Relaxed crystal structures

Cr3Ni3Pd (P63/mmc), relaxed in r2SCAN:
{"group": "P6_3/mmc", "cell": {"a": 4.686, "c": 9.226}, "sites": [["Cr", "2c", "1/3", "2/3", 0.25], ["Cr", "4e", 0, 0, 0.1293], ["Ni", "6g", 0.5, 0, 0], ["Pd", "2d", "1/3", "2/3", 0.75]]}

Cr3Ni3Pd (I4mm), relaxed in r2SCAN:
{"group": "I4mm", "cell": {"a": 2.604, "c": 25.478}, "sites": [["Pd", "2a", 0, 0, 0], ["Cr", "2a", 0, 0, 0.5795], ["Ni", "2a", 0, 0, 0.1495], ["Cr", "2a", 0, 0, 0.7192], ["Ni", "2a", 0, 0, 0.2887], ["Ni", "2a", 0, 0, 0.8522], ["Cr", "2a", 0, 0, 0.4213]]}

Cr3Ni3Pd (Cm), relaxed in r2SCAN:
{"group": "Cm", "cell": {"a": 8.279, "b": 3.72, "c": 5.674, "beta": 96.53}, "sites": [["Cr", "2a", 0, 0, 0], ["Cr", "2a", 0.725, 0, 0.1627], ["Pd", "2a", 0.4362, 0, 0.3068], ["Ni", "2a", 0.1466, 0, 0.4629], ["Cr", "2a", 0.8559, 0, 0.6023], ["Ni", "2a", 0.5779, 0, 0.7382], ["Ni", "2a", 0.2849, 0, 0.8722]]}

Cr3Pd (Cmmm), relaxed in r2SCAN:
{"group": "Cmmm", "cell": {"a": 3.13, "b": 4.265, "c": 8.452}, "sites": [["Cr", "2a", 0, 0, 0], ["Cr", "4l", 0, 0.5, 0.2457], ["Pd", "2d", 0, 0, 0.5]]}

Cr3Ni3Pd (P4/mmm), relaxed in r2SCAN:
{"group": "P4/mmm", "cell": {"a": 2.604, "c": 25.579}, "sites": [["Ni", "1a", 0, 0, 0], ["Ni", "2h", 0.5, 0.5, 0.0632], ["Cr", "2g", 0, 0, 0.1333], ["Pd", "2h", 0.5, 0.5, 0.2118], ["Cr", "2g", 0, 0, 0.2907], ["Ni", "2h", 0.5, 0.5, 0.3604], ["Cr", "2g", 0, 0, 0.4301], ["Ni", "1d", 0.5, 0.5, 0.5]]}

Cr3Ni3Pd (Cmmm), relaxed in r2SCAN:
{"group": "Cmmm", "cell": {"a": 3.649, "b": 25.813, "c": 3.657}, "sites": [["Cr", "2b", 0.5, 0, 0], ["Cr", "2d", 0, 0, 0.5], ["Pd", "4i", 0, 0.0749, 0], ["Ni", "4j", 0, 0.4249, 0.5], ["Cr", "4i", 0, 0.351, 0], ["Cr", "4j", 0, 0.1497, 0.5], ["Ni", "4i", 0, 0.2184, 0], ["Ni", "4j", 0, 0.2818, 0.5]]}

Cr3Ni3Pd (Cmcm), relaxed in r2SCAN:
{"group": "Cmcm", "cell": {"a": 3.66, "b": 25.828, "c": 3.643}, "sites": [["Cr", "4c", 0, 0.7504, 0.25], ["Pd", "4c", 0, 0.3249, 0.25], ["Ni", "4c", 0, 0.1749, 0.25], ["Cr", "4c", 0, 0.8997, 0.25], ["Cr", "4c", 0, 0.601, 0.25], ["Ni", "4c", 0, 0.4685, 0.25], ["Ni", "4c", 0, 0.0318, 0.25]]}

Cr3Ni3Pd (C2/m), relaxed in r2SCAN:
{"group": "C2/m", "cell": {"a": 25.699, "b": 2.604, "c": 5.183, "beta": 95.79}, "sites": [["Cr", "4i", 0.5, 0, 0.2657], ["Pd", "4i", 0.0742, 0, 0.0372], ["Ni", "4i", 0.0752, 0, 0.5375], ["Cr", "4i", 0.6492, 0, 0.3321], ["Cr", "4i", 0.6489, 0, 0.8167], ["Ni", "4i", 0.2178, 0, 0.1076], ["Ni", "4i", 0.2188, 0, 0.6107]]}

Cr3Ni3Pd (Amm2), relaxed in r2SCAN:
{"group": "Amm2", "cell": {"a": 3.636, "b": 3.643, "c": 25.925}, "sites": [["Pd", "2a", 0, 0, 0], ["Ni", "2b", 0.5, 0, 0.4998], ["Cr", "2b", 0.5, 0, 0.0736], ["Cr", "2a", 0, 0, 0.5741], ["Ni", "2a", 0, 0, 0.1431], ["Ni", "2b", 0.5, 0, 0.6432], ["Cr", "2b", 0.5, 0, 0.2132], ["Cr", "2a", 0, 0, 0.7122], ["Ni", "2a", 0, 0, 0.2882], ["Pd", "2b", 0.5, 0, 0.7877], ["Cr", "2b", 0.5, 0, 0.3627], ["Cr", "2a", 0, 0, 0.8616], ["Ni", "2a", 0, 0, 0.4304], ["Ni", "2b", 0.5, 0, 0.9305]]}

Cr3Ni3Pd (Imm2), relaxed in r2SCAN:
{"group": "Imm2", "cell": {"a": 2.601, "b": 3.647, "c": 18.225}, "sites": [["Cr", "2a", 0, 0, 0.005], ["Cr", "2a", 0, 0, 0.1435], ["Ni", "2a", 0, 0, 0.2779], ["Pd", "2a", 0, 0, 0.4255], ["Ni", "2a", 0, 0, 0.5738], ["Ni", "2a", 0, 0, 0.7113], ["Cr", "2a", 0, 0, 0.8449]]}

Cr3Ni3Pd (P4/mmm), relaxed in r2SCAN:
{"group": "P4/mmm", "cell": {"a": 3.638, "c": 26.06}, "sites": [["Ni", "2f", 0, 0.5, 0], ["Pd", "2g", 0, 0, 0.069], ["Ni", "2h", 0.5, 0.5, 0.0685], ["Cr", "4i", 0, 0.5, 0.1438], ["Ni", "2g", 0, 0, 0.2128], ["Ni", "2h", 0.5, 0.5, 0.2129], ["Cr", "4i", 0, 0.5, 0.2818], ["Pd", "2g", 0, 0, 0.3564], ["Ni", "2h", 0.5, 0.5, 0.3563], ["Cr", "4i", 0, 0.5, 0.4309], ["Ni", "1b", 0, 0, 0.5], ["Ni", "1d", 0.5, 0.5, 0.5]]}

Cr3Ni3Pd (I4/mmm), relaxed in r2SCAN:
{"group": "I4/mmm", "cell": {"a": 3.649, "c": 51.899}, "sites": [["Ni", "4c", 0, 0.5, 0], ["Ni", "4e", 0, 0, 0.0315], ["Ni", "4e", 0, 0, 0.4685], ["Cr", "8g", 0, 0.5, 0.0665], ["Pd", "4e", 0, 0, 0.1037], ["Ni", "4e", 0, 0, 0.3963], ["Cr", "8g", 0, 0.5, 0.1408], ["Ni", "4e", 0, 0, 0.1781], ["Pd", "4e", 0, 0, 0.3219], ["Cr", "8g", 0, 0.5, 0.2154], ["Ni", "4e", 0, 0, 0.25]]}

Cr3Ni3Pd (Imm2), no spin, relaxed in r2SCAN:
{"group": "Imm2", "cell": {"a": 2.497, "b": 3.677, "c": 17.435}, "sites": [["Cr", "2a", 0, 0, 0.005], ["Cr", "2a", 0, 0, 0.1378], ["Ni", "2a", 0, 0, 0.2777], ["Pd", "2a", 0, 0, 0.4235], ["Ni", "2a", 0, 0, 0.5695], ["Ni", "2a", 0, 0, 0.7085], ["Cr", "2a", 0, 0, 0.8422]]}

Cr3Ni3Pd (Cmcm), no spin, relaxed in r2SCAN:
{"group": "Cmcm", "cell": {"a": 3.49, "b": 26.173, "c": 3.489}, "sites": [["Cr", "4c", 0, 0.75, 0.25], ["Pd", "4c", 0, 0.3245, 0.25], ["Ni", "4c", 0, 0.1757, 0.25], ["Cr", "4c", 0, 0.8993, 0.25], ["Cr", "4c", 0, 0.6006, 0.25], ["Ni", "4c", 0, 0.4658, 0.25], ["Ni", "4c", 0, 0.0342, 0.25]]}

Cr3Ni3Pd (Pbcm), relaxed in r2SCAN:
{"group": "Pbcm", "cell": {"a": 38.419, "b": 4.296, "c": 4.146}, "sites": [["Cr", "4d", 0.0192, -0.0012, 0.25], ["Cr", "4d", 0.0576, 0.4955, 0.25], ["Cr", "4d", 0.096, 0.9762, 0.25], ["Cr", "4d", 0.2528, 0.9584, 0.25], ["Cr", "4d", 0.3526, 0.4398, 0.25], ["Cr", "4d", 0.4509, 0.9385, 0.25], ["Ni", "4d", 0.1264, 0.4637, 0.25], ["Ni", "4d", 0.2881, 0.429, 0.25], ["Ni", "4d", 0.3191, 0.9253, 0.25], ["Ni", "4d", 0.3861, 0.9229, 0.25], ["Ni", "4d", 0.4175, 0.4229, 0.25], ["Ni", "4d", 0.4843, 0.4227, 0.25], ["Pd", "4d", 0.165, 0.9741, 0.25], ["Pd", "4d", 0.212, 0.4733, 0.25]]}
